Relaxed point defects in RbPbBr3 (Pnma)

Each is one defect in a periodic cell, named by the atoms that it adds and removes. Nearby atoms may have rearranged, and its site needn't be the most stable one. Unless it was free, the lattice is the bulk crystal's, which may come from another functional.

Br in place of one Rb atom (Br37Pb12Rb11, charge -1, atomic moments summing to 0.7 μB), relaxed in r2SCAN+rVV10:
60
Lattice="9.3345 4.5615 0 -9.3345 9.1231 0 0 -4.5615 16.2638" pbc="T T T"
Br -3.083 10.195 0.107
Br 3.235 2.969 0.171
Br -3.27 5.971 0.186
Br 6.418 5.487 0.611
Pb 1.904 5.557 0.554
Pb 1.729 10.262 0.962
Pb 1.242 1.109 1.128
Br -0.025 7.909 1.714
Br -0.257 3.733 1.769
Br -0.252 12.152 2.002
Rb -3.837 8.057 2.827
Rb 5.498 3.245 2.931
Rb -3.713 3.426 2.871
Br 3.006 5.681 3.309
Br -6.318 5.701 3.537
Br 2.769 1.076 3.566
Br -1.648 1.122 4.571
Br -1.759 5.769 4.603
Br -1.741 10.14 4.674
Rb 0.932 7.932 5.148
Rb 0.882 3.503 5.196
Rb -8.495 7.91 5.326
Br -4.911 3.372 6.194
Br 4.415 3.443 6.215
Br -4.954 8.016 6.211
Pb -3.041 1.136 7.098
Pb -3.14 5.735 7.11
Pb 6.2 1.122 7.187
Br 1.418 1.196 7.916
Br -7.88 5.647 7.9
Br 1.48 5.733 7.913
Br -1.484 3.477 8.237
Br 7.882 3.403 8.273
Br -1.485 7.969 8.268
Pb 3.06 3.412 9.139
Pb -6.327 8.013 9.134
Pb 3.08 8.006 9.104
Br 4.94 5.726 9.95
Br 4.866 1.106 10.032
Br -4.443 5.764 10.011
Rb -0.856 1.185 10.928
Rb -0.902 5.758 10.948
Rb 8.382 1.138 10.997
Br 1.604 3.511 11.546
Br 1.623 -1.175 11.568
Br 1.734 8.054 11.629
Br 6.426 3.506 12.587
Br -2.959 3.48 12.724
Br -2.835 7.961 12.804
Rb 3.809 5.671 13.299
Rb -5.552 5.874 13.432
Br 3.698 1.349 14.225
Br 0.001 0.879 14.344
Br 0.131 -3.223 14.412
Br 0.402 5.709 14.365
Pb -1.924 -1.153 15.249
Pb -1.494 3.4 15.208
Pb -1.493 7.954 15.295
Br -6.273 3.637 16.124
Br 3.638 3.557 16.067

Br in place of one Pb atom (Br37Pb11Rb12, charge +1), relaxed in r2SCAN+rVV10:
60
Lattice="9.3345 4.5615 0 -9.3345 9.1231 0 0 -4.5615 16.2638" pbc="T T T"
Br -3.178 10.283 0.032
Br 1.777 1.29 0.806
Pb 1.599 5.705 1.036
Pb 1.574 10.285 1.052
Br -0.582 3.723 1.885
Br -0.308 7.931 1.892
Br -0.361 12.342 1.898
Rb -3.78 7.922 2.819
Rb -3.959 3.404 2.896
Rb 5.62 3.432 2.885
Br 2.809 1.185 3.03
Br -6.448 5.693 3.578
Br 2.863 5.671 3.579
Br -1.782 1.184 4.605
Br -1.807 10.183 4.648
Br -1.826 5.652 4.653
Rb 0.78 3.426 5.335
Rb -8.573 7.961 5.262
Rb 0.795 7.952 5.341
Br -5.041 8.072 6.149
Br 4.316 3.326 6.167
Br -5.045 3.396 6.288
Pb -3.17 1.12 7.11
Pb 6.191 1.115 7.149
Pb -3.222 5.709 7.138
Br 1.419 1.14 7.99
Br -7.879 5.682 8.023
Br 1.444 5.693 8.053
Br -1.555 3.429 8.226
Br 7.848 3.424 8.222
Br -1.506 7.934 8.242
Pb 3.068 3.393 9.126
Pb -6.261 7.982 9.136
Pb 3.08 7.979 9.22
Br 4.936 1.15 10.072
Br 4.95 5.646 10.065
Br -4.423 5.717 10.081
Rb -0.856 1.123 10.892
Rb 8.497 1.116 10.865
Rb -0.857 5.703 10.923
Br 1.733 -1.181 11.651
Br 1.692 3.369 11.659
Br 1.72 8.055 11.772
Br -2.888 3.408 12.72
Br -2.814 8.006 12.772
Br 6.645 3.351 12.891
Rb 3.829 1.158 13.326
Rb 3.792 5.64 13.345
Rb -5.446 5.736 13.552
Br 0.265 5.66 14.345
Br 0.215 0.941 14.41
Br 0.514 -3.123 14.722
Pb -1.554 3.447 15.224
Pb -1.445 7.908 15.311
Pb -1.557 -1.09 15.469
Br 3.096 3.354 16.042
Br 3.752 -0.67 16.219
Br -3.317 0.965 16.167
Br 6.16 1.323 16.228
Br -5.785 3.076 16.156

Br in place of one Pb atom (Br37Pb11Rb12, charge +3), relaxed in r2SCAN+rVV10:
60
Lattice="9.3345 4.5615 0 -9.3345 9.1231 0 0 -4.5615 16.2638" pbc="T T T"
Br -4.39 6.484 0.033
Br 6.599 5.829 0.154
Br -6.142 8.366 0.693
Pb 1.708 5.718 0.936
Pb 1.682 10.138 1.061
Br 1.691 0.999 1.617
Br -0.38 11.903 1.826
Br -0.177 3.925 1.887
Br -0.047 7.785 1.868
Rb 5.766 3.546 2.643
Rb -3.761 3.521 2.791
Rb -3.752 8.03 3.111
Br 2.904 5.78 3.369
Br -6.456 5.663 3.596
Br 2.977 1.817 3.693
Br -1.737 1.2 4.491
Br -1.834 5.739 4.639
Br -1.749 10.173 4.657
Rb -8.597 7.942 5.305
Rb 0.787 7.963 5.415
Rb 0.565 3.513 5.463
Br 4.135 2.992 5.74
Br -5.07 3.34 6.1
Br -5.1 7.969 6.274
Pb 6.096 5.646 6.973
Pb -3.302 5.653 7.105
Pb -3.091 10.085 7.181
Br 1.403 1.102 7.995
Br 1.417 5.59 8.025
Br -1.687 3.219 8.114
Br 7.725 3.417 8.132
Br -7.959 5.698 8.063
Br -1.523 7.861 8.224
Pb 3.126 3.316 9.036
Pb 3.051 7.942 9.099
Pb -6.339 7.965 9.223
Br 4.948 5.653 9.913
Br 4.956 1.095 10.036
Br -4.437 5.651 10.004
Rb -0.887 1.076 10.829
Rb -0.841 5.622 10.88
Rb -0.793 10.227 10.916
Br 1.79 3.275 11.49
Br 1.774 7.887 11.628
Br 1.683 -1.068 11.793
Br -2.855 3.365 12.717
Br -2.778 7.969 12.691
Br 6.696 3.418 12.922
Rb 3.825 5.542 13.136
Rb 4.015 1.153 13.333
Rb -5.431 5.751 13.288
Br 0.296 5.497 14.349
Br -8.637 5.367 14.415
Br 0.437 1.425 14.696
Pb -0.871 -1.502 15.127
Pb -1.404 7.908 15.196
Pb -1.753 3.619 15.258
Br 3.269 -0.774 16.168
Br 3.402 3.115 16.229
Br -3.43 5.875 16.172

Br in place of one Pb atom (Br37Pb11Rb12, charge -1), loosely relaxed in r2SCAN+rVV10:
60
Lattice="9.3345 4.5615 0 -9.3345 9.1231 0 0 -4.5615 16.2638" pbc="T T T"
Br -3.34 10.274 0.078
Br 6.401 5.857 0.175
Pb 1.65 10.313 0.894
Pb 1.656 5.736 0.954
Br 1.841 1.035 1.293
Br -0.321 8.016 1.842
Br -0.515 12.111 1.939
Br -0.347 3.802 2.008
Rb -3.869 7.947 2.645
Rb 5.438 3.46 2.681
Rb -3.806 3.482 2.771
Br -6.406 5.738 3.515
Br 2.968 5.748 3.548
Br 2.822 1.178 3.559
Br -1.795 1.16 4.57
Br -1.891 5.822 4.707
Br -1.902 10.157 4.656
Rb 0.732 3.518 5.246
Rb -8.625 7.925 5.198
Rb 0.825 8 5.193
Br 4.334 3.362 6.133
Br -5.021 3.431 6.24
Br -5.091 8.034 6.23
Pb -3.18 1.14 7.058
Pb 6.14 1.113 7.15
Pb -3.254 5.742 7.169
Br 1.342 1.159 7.926
Br -7.949 5.67 7.965
Br 1.392 5.735 7.968
Br -1.588 3.437 8.242
Br 7.804 3.431 8.234
Br -1.547 7.956 8.295
Pb 3.026 3.413 9.042
Pb -6.381 7.986 9.169
Pb 3.039 7.992 9.176
Br 4.899 5.658 9.981
Br 4.817 1.133 10.05
Br -4.526 5.76 10.102
Rb 8.433 1.117 10.9
Rb -0.891 1.141 10.965
Rb -0.91 5.71 10.981
Br 1.715 3.439 11.547
Br 1.651 -1.192 11.729
Br 1.69 8.015 11.694
Br -2.923 3.416 12.662
Br 6.692 3.351 12.822
Br -2.835 8.029 12.756
Rb 3.951 5.539 13.331
Rb 3.95 1.263 13.408
Rb -5.472 5.724 13.611
Br 0.367 1.362 14.316
Br 0.229 5.643 14.342
Br 0.778 -3.713 15.113
Pb -1.62 3.394 15.261
Pb -1.132 -1.169 15.404
Pb -1.537 7.915 15.421
Br -5.806 3.01 15.919
Br 3.36 -0.802 15.979
Br 3.305 3.448 16.098
Br -3.012 0.896 16.224

Br in place of one Pb atom (Br37Pb11Rb12, charge +2, atomic moments summing to 0.8 μB), loosely relaxed in r2SCAN+rVV10:
60
Lattice="9.3345 4.5615 0 -9.3345 9.1231 0 0 -4.5615 16.2638" pbc="T T T"
Br -4.365 6.533 0.035
Br 6.544 5.801 0.085
Br -6.11 8.407 0.758
Pb 1.712 5.683 0.923
Pb 1.655 10.115 1.048
Br 1.674 1.065 1.612
Br -0.372 11.974 1.839
Br -0.265 3.787 1.89
Br -0.139 7.907 1.873
Rb 5.722 3.567 2.59
Rb -3.792 3.48 2.76
Rb -3.705 8.059 3.087
Br 2.934 5.736 3.45
Br -6.448 5.676 3.582
Br 2.973 1.803 3.688
Br -1.762 1.174 4.531
Br -1.852 5.737 4.647
Br -1.755 10.218 4.7
Rb -8.584 7.948 5.293
Rb 0.812 7.958 5.349
Rb 0.564 3.525 5.415
Br 4.155 2.944 5.766
Br -5.049 3.407 6.149
Br -5.065 7.957 6.256
Pb 6.063 5.656 6.972
Pb -3.262 5.659 7.125
Pb -3.084 10.088 7.197
Br 1.391 1.095 7.998
Br 1.416 5.584 8.009
Br -1.684 3.196 8.121
Br 7.697 3.434 8.147
Br -7.97 5.699 8.053
Br -1.498 7.878 8.243
Pb 3.128 3.307 9.032
Pb 3.045 7.94 9.116
Pb -6.324 7.956 9.217
Br 4.929 5.649 9.933
Br 4.946 1.092 10.04
Br -4.446 5.639 10.016
Rb -0.889 1.083 10.89
Rb -0.842 5.626 10.903
Rb -0.793 10.222 10.943
Br 1.796 3.301 11.473
Br 1.779 7.885 11.645
Br 1.698 -1.105 11.76
Br -2.882 3.387 12.698
Br -2.781 7.969 12.678
Br 6.704 3.397 12.917
Rb 3.845 5.53 13.185
Rb 4.003 1.177 13.364
Rb -5.413 5.777 13.361
Br 0.326 5.481 14.325
Br -8.636 5.388 14.443
Br 0.348 1.364 14.514
Pb -0.867 -1.477 15.172
Pb -1.684 3.54 15.249
Pb -1.396 7.895 15.217
Br 3.306 -0.845 16.079
Br 3.401 3.221 16.158
Br -3.335 5.822 16.198

Br in place of one Pb atom (Br37Pb11Rb12, charge -2, atomic moments summing to 0.8 μB), loosely relaxed in r2SCAN+rVV10:
60
Lattice="9.3345 4.5615 0 -9.3345 9.1231 0 0 -4.5615 16.2638" pbc="T T T"
Br -3.16 5.593 0.074
Br 6.141 5.809 0.125
Pb 1.523 5.66 0.92
Pb 1.505 10.349 0.897
Br -0.377 8.017 1.84
Br -0.555 12.341 1.785
Br -0.249 3.482 1.902
Br -6.689 9.559 2.132
Rb 5.299 3.329 2.592
Rb -3.738 3.428 2.801
Rb -3.804 7.909 2.758
Br -6.393 5.591 3.425
Br 2.925 5.786 3.454
Br -1.705 1.142 4.625
Br -1.839 10.279 4.626
Br 3.431 1.392 4.698
Br -1.706 5.761 4.661
Rb -8.395 8.029 4.962
Rb 0.846 3.516 5.196
Rb 0.841 8.086 5.196
Br -4.698 3.435 6.288
Br -4.913 7.541 6.274
Br 4.421 4.04 6.407
Pb 5.835 1.219 6.894
Pb -2.8 1.205 7.259
Pb -2.899 5.699 7.26
Br 1.366 0.962 7.922
Br 1.321 5.973 7.903
Br -7.845 5.659 8.005
Br 7.784 3.185 8.171
Br -1.687 8.266 8.232
Br -1.196 3.478 8.537
Pb 2.832 3.474 9.038
Pb -6.228 7.948 9.105
Pb 3.163 7.982 9.097
Br 4.738 1.341 9.949
Br 4.841 5.526 9.994
Br -4.386 5.709 10.064
Rb -0.898 1.07 11.002
Rb 8.414 1.128 10.971
Rb -0.932 5.81 11.03
Br 1.712 -1.163 11.604
Br 1.651 3.466 11.625
Br 1.761 7.956 11.571
Br -2.983 3.395 12.673
Br -3.046 8.029 12.679
Br 6.488 3.384 12.792
Rb 3.802 1.21 13.392
Rb 3.855 5.585 13.356
Rb -5.666 5.718 13.583
Br 0.226 -3.563 14.29
Br 0.255 1.21 14.281
Br 0.142 5.696 14.312
Pb -1.659 3.396 15.242
Pb -1.339 -1.25 15.325
Pb -1.616 8.019 15.265
Br -6.214 3.169 15.769
Br 3.141 -0.955 15.983
Br 3.129 3.451 16.027
Br -3.357 5.629 16.248

Rb in place of one Br atom (Br35Pb12Rb13, charge +2), relaxed in r2SCAN+rVV10:
60
Lattice="9.3345 4.5615 0 -9.3345 9.1231 0 0 -4.5615 16.2638" pbc="T T T"
Br 6.089 5.75 0.065
Br -4.137 10.979 0.057
Br -2.293 5.54 0.205
Pb 1.611 10.209 0.924
Pb 2.018 1.064 0.974
Pb 0.966 5.726 1.448
Br 0.035 12.688 1.801
Br -0.521 8.433 1.896
Br -0.085 2.896 2.052
Rb -3.758 3.363 2.812
Rb 5.58 3.519 3.014
Rb -3.814 7.857 3.109
Br -6.419 5.567 3.442
Br 2.83 5.679 3.498
Br 3.069 1.089 3.571
Br -1.569 5.631 4.473
Br -1.788 10.317 4.648
Br -1.726 1.094 4.657
Rb -8.444 7.914 5.305
Rb 0.892 3.339 5.394
Rb 0.842 8.041 5.4
Br -4.894 3.432 6.177
Br 4.349 3.454 6.248
Br -4.991 7.846 6.319
Pb -3.116 1.131 7.107
Pb 6.186 1.113 7.144
Pb -2.993 5.669 7.07
Br 1.566 1.055 7.967
Br 1.49 5.718 8.008
Br 7.889 3.339 8.11
Br -7.79 5.71 8.133
Br -1.386 3.406 8.176
Br -1.45 8.006 8.222
Pb 3.132 3.422 9.08
Pb 3.179 7.934 9.108
Pb -6.156 7.99 9.203
Br -4.257 5.654 9.963
Br 5.018 1.234 10.078
Br 4.992 5.608 10.075
Rb -0.859 1.073 10.516
Rb -0.822 5.69 10.917
Rb -0.737 10.241 10.906
Br 1.837 7.826 11.635
Br 1.684 -0.911 11.742
Br 1.74 3.387 11.657
Br -2.823 7.967 12.73
Br -2.426 -0.98 12.885
Br -2.911 3.316 12.925
Rb -5.6 5.76 13.169
Rb 4.183 1.258 13.381
Rb 3.885 5.521 13.369
Rb 0.104 1.786 13.99
Br -8.884 5.187 14.359
Br -0.182 5.384 14.527
Pb -1.665 7.922 15.314
Pb -1.108 -1.632 15.379
Br 2.045 -0.607 15.529
Pb -2.625 3.906 15.692
Br 2.771 3.113 16.049
Br -5.571 3.112 16.118

Rb in place of one Br atom (Br35Pb12Rb13, charge -2), relaxed in r2SCAN+rVV10:
60
Lattice="9.3345 4.5615 0 -9.3345 9.1231 0 0 -4.5615 16.2638" pbc="T T T"
Br -3.902 10.59 0.374
Br 6.033 5.242 0.465
Pb 0.577 5.923 0.563
Br -3.19 5.964 0.585
Pb 1.678 1.233 0.823
Pb 1.701 10.044 0.831
Br -0.037 12.509 1.855
Br -0.447 2.731 2.122
Br -0.635 8.504 2.073
Rb -3.977 3.253 2.698
Rb -3.975 8.167 2.855
Rb 5.299 3.387 3.074
Br -6.386 5.677 3.495
Br 2.781 1.1 3.599
Br 2.922 5.678 3.75
Br -1.784 5.687 4.509
Br -1.841 0.938 4.711
Br -1.821 10.315 4.821
Rb 0.841 3.437 5.186
Rb -8.466 7.912 5.223
Rb 0.88 7.951 5.152
Br -4.935 3.553 6.235
Br -4.916 7.905 6.186
Br 4.3 3.252 6.321
Pb -3.014 5.694 7.046
Pb 6.027 5.659 7.033
Pb 6.189 1.074 7.272
Br 1.573 1.001 7.968
Br -1.419 3.34 7.98
Br 1.458 5.672 7.999
Br -7.817 5.767 7.988
Br 7.804 3.382 8.175
Br -1.393 7.996 8.362
Pb 3.094 3.384 9.145
Pb -6.049 7.9 9.103
Pb 3.079 7.986 9.131
Br -4.303 5.556 10.03
Br 4.871 5.674 10.054
Br 4.916 1.216 10.254
Rb -0.904 1.182 10.388
Rb -0.771 5.712 11.014
Rb 8.468 1.074 11.108
Br 1.802 -1.415 11.493
Br 1.773 3.437 11.678
Br 1.832 8.003 11.68
Br -2.449 3.206 12.565
Br -2.294 -0.781 12.692
Br -2.836 7.83 12.775
Rb 0.644 0.911 13.414
Rb -5.423 5.681 13.532
Rb 4.156 5.785 13.468
Rb 4.773 1.412 13.744
Br 0.408 5.709 14.318
Br 0.019 -3.492 14.554
Pb -1.404 3.482 15.431
Br 2.625 -0.721 15.51
Pb -1.706 7.755 15.572
Pb -1.601 -0.8 15.837
Br 3.532 3.521 15.925
Br -6.172 3.307 15.979

Rb in place of one Br atom (Br35Pb12Rb13, charge +1, atomic moments summing to 0.5 μB), relaxed in r2SCAN+rVV10:
60
Lattice="9.3345 4.5615 0 -9.3345 9.1231 0 0 -4.5615 16.2638" pbc="T T T"
Br 6.041 5.627 0.154
Br -2.383 5.503 0.252
Pb 1.938 0.935 0.926
Pb 1.666 10.242 0.932
Pb 0.766 5.651 1.555
Br -0.612 8.497 1.705
Br -0.136 12.576 1.826
Br -0.121 2.872 2.087
Rb -3.827 3.301 2.744
Rb 5.569 3.429 3.006
Rb -3.779 7.717 2.985
Br 3.07 0.951 3.547
Br -6.411 5.545 3.529
Br 2.816 5.562 3.508
Br -1.466 5.596 4.417
Br -1.726 1.026 4.682
Br -1.754 10.212 4.655
Rb -8.425 7.868 5.279
Rb 0.951 3.238 5.375
Rb 0.913 7.974 5.37
Br -4.804 3.385 6.133
Br 4.396 3.36 6.288
Br -4.875 7.795 6.26
Pb -2.904 5.618 7.026
Pb -3.079 1.073 7.138
Pb 6.249 1.048 7.154
Br 1.608 1.019 7.977
Br 1.542 5.633 7.981
Br -7.756 5.672 8.063
Br -1.335 3.331 8.197
Br 7.936 3.308 8.155
Br -1.376 7.938 8.228
Pb 3.223 7.892 9.042
Pb 3.178 3.356 9.141
Pb -6.099 7.93 9.143
Br -4.193 5.59 9.869
Br 5.041 1.169 10.098
Br 5.015 5.612 10.118
Rb -0.81 1.033 10.65
Rb -0.757 5.659 10.929
Rb -0.74 10.212 10.944
Br 1.87 7.854 11.523
Br 1.742 -1.022 11.612
Br 1.776 3.253 11.706
Br -2.828 7.901 12.667
Br -2.532 -1.019 12.869
Br -2.889 3.622 13.051
Rb -5.635 5.741 13.061
Rb 4.137 1.169 13.482
Rb 3.952 5.619 13.457
Br -8.845 5.276 14.32
Br 0.417 5.77 14.335
Rb -0.037 2.399 14.378
Pb -1.61 7.803 15.251
Pb -1.263 -1.606 15.411
Br 1.605 -0.334 15.372
Pb -2.687 4.699 15.764
Br -5.66 3.183 16.206
Br 2.88 3.152 16.221
Br -4.759 6.758 16.231

Rb in place of one Br atom (Br35Pb12Rb13, charge -1, atomic moments summing to 0.5 μB), loosely relaxed in r2SCAN+rVV10:
60
Lattice="9.3345 4.5615 0 -9.3345 9.1231 0 0 -4.5615 16.2638" pbc="T T T"
Br -3.679 10.581 0.285
Br 6.024 5.389 0.422
Br -3.464 5.709 0.475
Pb 0.832 5.782 0.769
Pb 1.673 1.249 0.855
Pb 1.668 10.222 0.908
Br -0.073 12.613 1.874
Br -0.367 3.032 2.092
Br -0.416 8.315 2.075
Rb -4.012 3.244 2.805
Rb -3.871 8.118 2.809
Rb 5.316 3.424 3.007
Br -6.39 5.719 3.53
Br 2.843 1.091 3.555
Br 2.837 5.671 3.686
Br -1.769 5.689 4.54
Br -1.827 1.023 4.64
Br -1.79 10.32 4.717
Rb 0.865 3.407 5.267
Rb -8.472 7.953 5.259
Rb 0.892 7.965 5.277
Br -4.911 7.922 6.179
Br 4.325 3.279 6.29
Br -4.961 3.524 6.268
Pb 6.078 5.673 7.016
Pb -3.032 5.696 7.065
Pb 6.223 1.077 7.19
Br 1.59 1.019 7.99
Br -1.42 3.353 8.015
Br 1.457 5.657 8.032
Br -7.821 5.774 8.025
Br 7.837 3.394 8.117
Br -1.407 7.977 8.337
Pb 3.145 3.394 9.12
Pb -6.032 7.909 9.099
Pb 3.063 7.971 9.167
Br 4.913 5.695 10.031
Br -4.302 5.538 10.054
Br 4.98 1.215 10.176
Rb -0.893 1.155 10.411
Rb 8.498 1.093 11.046
Rb -0.797 5.662 11.041
Br 1.798 -1.324 11.492
Br 1.837 3.457 11.677
Br 1.798 7.961 11.726
Br -2.35 -0.786 12.716
Br -2.466 3.135 12.7
Br -2.823 7.88 12.751
Rb 0.688 0.996 13.458
Rb -5.412 5.701 13.462
Rb 4.019 5.709 13.462
Rb 4.68 1.416 13.65
Br 0.082 -3.377 14.508
Br 0.198 5.572 14.464
Br 2.712 -0.753 15.54
Pb -1.668 7.887 15.489
Pb -1.546 3.24 15.572
Pb -1.596 -0.87 15.705
Br 3.073 3.314 15.912
Br -6.189 3.401 15.924

Rb in place of one Pb atom (Br36Pb11Rb13, charge -1), relaxed in r2SCAN+rVV10:
60
Lattice="9.3345 4.5615 0 -9.3345 9.1231 0 0 -4.5615 16.2638" pbc="T T T"
Br -3.18 5.632 0.071
Br -3.356 10.239 0.087
Br 6.25 5.777 0.206
Pb 1.566 10.239 0.933
Pb 1.587 5.73 0.951
Rb 1.529 1.13 1.077
Br -0.346 3.674 1.932
Br -0.347 7.978 1.893
Br -0.401 12.28 1.885
Rb 5.478 3.394 2.803
Rb -3.791 3.455 2.813
Rb -3.858 7.982 2.804
Br -6.409 5.685 3.487
Br 2.95 5.739 3.499
Br 3.101 1.129 3.852
Br -1.715 1.133 4.584
Br -1.761 5.743 4.696
Br -1.756 10.226 4.684
Rb 0.903 3.422 5.244
Rb -8.443 7.976 5.246
Rb 0.872 7.989 5.253
Br -4.875 3.419 6.231
Br 4.441 3.564 6.28
Br -4.913 7.841 6.309
Pb 6.16 1.136 7.12
Pb -3.012 1.159 7.139
Pb -3.057 5.685 7.211
Br 1.441 5.734 7.95
Br 1.467 1.116 7.971
Br -7.868 5.694 7.972
Br 7.87 3.37 8.281
Br -1.487 8.036 8.31
Br -1.393 3.414 8.361
Pb 3.064 3.435 9.104
Pb 3.099 7.979 9.108
Pb -6.251 7.97 9.156
Br 4.893 1.171 10.049
Br 4.934 5.681 10.007
Br -4.439 5.692 10.088
Rb -0.866 1.13 10.977
Rb 8.448 1.124 10.981
Rb -0.894 5.713 10.986
Br 1.719 3.443 11.622
Br 1.735 7.947 11.602
Br 1.708 -1.139 11.663
Br -2.953 3.413 12.717
Br -2.976 7.968 12.733
Br 6.455 3.425 12.76
Rb 3.832 1.184 13.412
Rb 3.83 5.658 13.395
Rb -5.596 5.686 13.508
Br 0.223 -3.531 14.277
Br 0.271 1.245 14.324
Br 0.202 5.686 14.33
Pb -1.439 -1.146 15.272
Pb -1.643 3.421 15.28
Pb -1.604 7.966 15.282
Br 3.227 -0.947 16.008
Br -6.13 3.217 15.995
Br 3.256 3.42 16.054

Pb in place of one Br atom (Br35Pb13Rb12, charge +1), relaxed in r2SCAN+rVV10:
60
Lattice="9.3345 4.5615 0 -9.3345 9.1231 0 0 -4.5615 16.2638" pbc="T T T"
Br 6.137 5.767 0.053
Br -4.312 11.152 0.242
Pb 2.002 1.246 0.938
Pb 1.753 10.448 0.986
Pb 1.01 6.034 1.144
Br 0.012 12.803 1.825
Br -0.139 3.147 1.937
Br -0.415 8.535 2.068
Rb -3.766 3.447 2.73
Rb -3.802 8.059 2.846
Rb 5.441 3.623 3.122
Br 2.738 5.774 3.393
Br -6.322 5.702 3.531
Br 2.964 1.16 3.599
Br -1.689 5.73 4.511
Br -1.859 10.403 4.65
Br -1.744 1.164 4.665
Rb 0.83 3.42 5.307
Rb -8.469 7.945 5.278
Rb 0.837 8.05 5.373
Br -4.885 3.327 6.153
Br -4.962 7.815 6.22
Br 4.21 3.455 6.457
Pb 6.122 1.068 7.14
Pb -3.055 5.635 7.054
Pb -3.086 1.103 7.155
Br 1.53 1 7.959
Br 7.887 3.249 8.106
Br -7.787 5.607 8.086
Br 1.428 5.681 8.053
Br -1.407 3.35 8.243
Br -1.507 7.969 8.212
Pb 3.208 7.868 9.119
Pb 2.97 3.327 9.218
Pb -6.151 7.867 9.17
Br -4.267 5.585 10.028
Br 4.925 1.178 10.058
Br 4.927 5.487 10.089
Rb -0.86 0.855 10.556
Rb -0.746 10.098 10.932
Rb -0.781 5.633 10.953
Br 1.754 -1.2 11.647
Br 1.905 7.799 11.641
Br 1.565 3.112 12.016
Br 6.673 3.299 12.73
Br -2.515 3.148 12.786
Br -2.826 7.849 12.776
Rb -5.495 5.609 13.336
Rb 4.143 1.128 13.396
Rb 4.021 5.533 13.514
Pb -0.229 1.671 14.003
Br -8.972 5.242 14.396
Br 0.336 5.879 14.399
Pb -1.195 -1.517 15.222
Br 1.956 -0.449 15.326
Pb -1.744 7.872 15.427
Pb -1.567 3.968 15.542
Br -5.708 3.295 16.117
Br -2.573 1.022 16.244
Br 3.049 3.347 16.199

Pb in place of one Br atom (Br35Pb13Rb12, charge +3), relaxed in r2SCAN+rVV10:
60
Lattice="9.3345 4.5615 0 -9.3345 9.1231 0 0 -4.5615 16.2638" pbc="T T T"
Br -3.045 6 0.099
Br -3.251 10.202 0.099
Br 5.78 5.159 0.338
Pb 1.442 1.074 1.008
Pb 1.821 5.939 0.953
Pb 1.752 10.379 0.991
Br -0.29 3.68 1.509
Br -0.026 8.01 1.812
Br -0.221 12.432 1.898
Rb -3.791 8.052 2.838
Rb -3.784 3.503 3.039
Rb 5.567 3.286 3.088
Br 2.853 1.196 3.466
Br 2.954 5.692 3.453
Br -6.351 5.797 3.529
Br -1.734 1.165 4.545
Br -1.705 5.802 4.535
Br -1.679 10.209 4.603
Rb 0.786 3.48 5.222
Rb -8.501 8.013 5.305
Rb 0.913 8.026 5.303
Br -4.944 3.44 6.244
Br -5.019 8.071 6.283
Br 4.243 3.483 6.428
Pb -3.079 5.755 7.039
Pb -3.041 1.233 7.101
Pb 6.332 1.159 7.128
Br 1.436 1.211 7.972
Br 1.456 5.748 7.998
Br -7.854 5.765 8.014
Br -1.444 3.505 8.177
Br 7.896 3.46 8.204
Br -1.424 8.029 8.175
Pb 3.08 3.487 9.012
Pb -6.193 8.028 8.974
Pb 3.123 8.05 9.124
Br -4.365 5.799 9.933
Br 4.954 1.244 9.978
Br 4.932 5.68 10.009
Rb -0.92 1.249 10.723
Rb 8.456 1.104 10.87
Rb -0.841 5.816 10.851
Br 1.761 8.044 11.64
Br 1.637 -1.077 11.731
Br -2.739 3.496 12.637
Br -2.849 7.886 12.699
Br -2.664 -0.933 12.836
Rb 4.232 1.139 13.307
Rb -5.394 5.595 13.266
Rb 3.984 5.924 13.437
Br 1.027 2.246 13.671
Pb 0.401 -0.561 14.215
Br 0.444 5.832 14.278
Br -0.097 -3.435 14.412
Pb -1.396 3.621 15.148
Pb -1.605 7.793 15.271
Br 2.878 -1.207 15.536
Pb -2.579 -1.381 15.737
Br 3.714 3.533 16.124
Br -6.147 3.588 16.09

Pb in place of one Br atom (Br35Pb13Rb12, charge -1), loosely relaxed in r2SCAN+rVV10:
60
Lattice="9.3345 4.5615 0 -9.3345 9.1231 0 0 -4.5615 16.2638" pbc="T T T"
Br -3.632 10.489 0.246
Br 5.785 5.306 0.257
Br -3.394 5.842 0.369
Pb 1.475 1.255 0.886
Pb 1.262 5.935 0.951
Pb 1.641 10.354 0.979
Br -0.371 3.353 1.884
Br -0.229 12.666 1.909
Br -0.262 8.221 2.143
Rb -3.862 3.334 2.736
Rb -3.831 8.112 2.842
Rb 5.468 3.418 2.994
Br 2.848 1.147 3.467
Br -6.359 5.76 3.546
Br 2.944 5.704 3.664
Br -1.745 1.151 4.627
Br -1.713 5.712 4.621
Br -1.682 10.317 4.674
Rb 0.896 3.418 5.235
Rb -8.428 8.014 5.28
Rb 0.955 7.975 5.366
Br 4.426 3.263 6.24
Br -4.829 7.924 6.194
Br -4.912 3.53 6.267
Pb -3.18 1.135 7.053
Pb 6.304 1.071 7.161
Pb -2.978 5.673 7.151
Br 1.678 1.064 7.975
Br 1.512 5.589 7.995
Br -7.856 5.779 8
Br -1.379 3.301 8.15
Br 7.878 3.436 8.127
Br -1.349 7.929 8.38
Pb -6.049 7.884 9.122
Pb 3.036 7.963 9.143
Pb 3.249 3.42 9.154
Br 5.035 1.089 10.049
Br 4.96 5.838 10.019
Br -4.315 5.466 10.111
Rb -0.654 0.991 10.608
Rb 8.494 1.106 11.031
Rb -0.808 5.566 11.09
Br 1.845 -1.241 11.552
Br 1.855 3.395 11.613
Br 1.759 7.947 11.708
Br 6.447 3.517 12.487
Br -2.924 7.869 12.736
Br -2.292 2.871 12.866
Rb 4.107 1.278 13.428
Rb -5.536 5.712 13.462
Rb 3.899 5.705 13.47
Pb 0.309 0.972 14.107
Br -0.011 -3.402 14.427
Br 0.282 5.631 14.46
Pb -1.828 -0.991 15.235
Pb -1.761 7.91 15.409
Br 2.475 -0.806 15.497
Pb -1.403 3.288 15.606
Br -6.251 3.473 15.967
Br 3.213 3.453 16.176
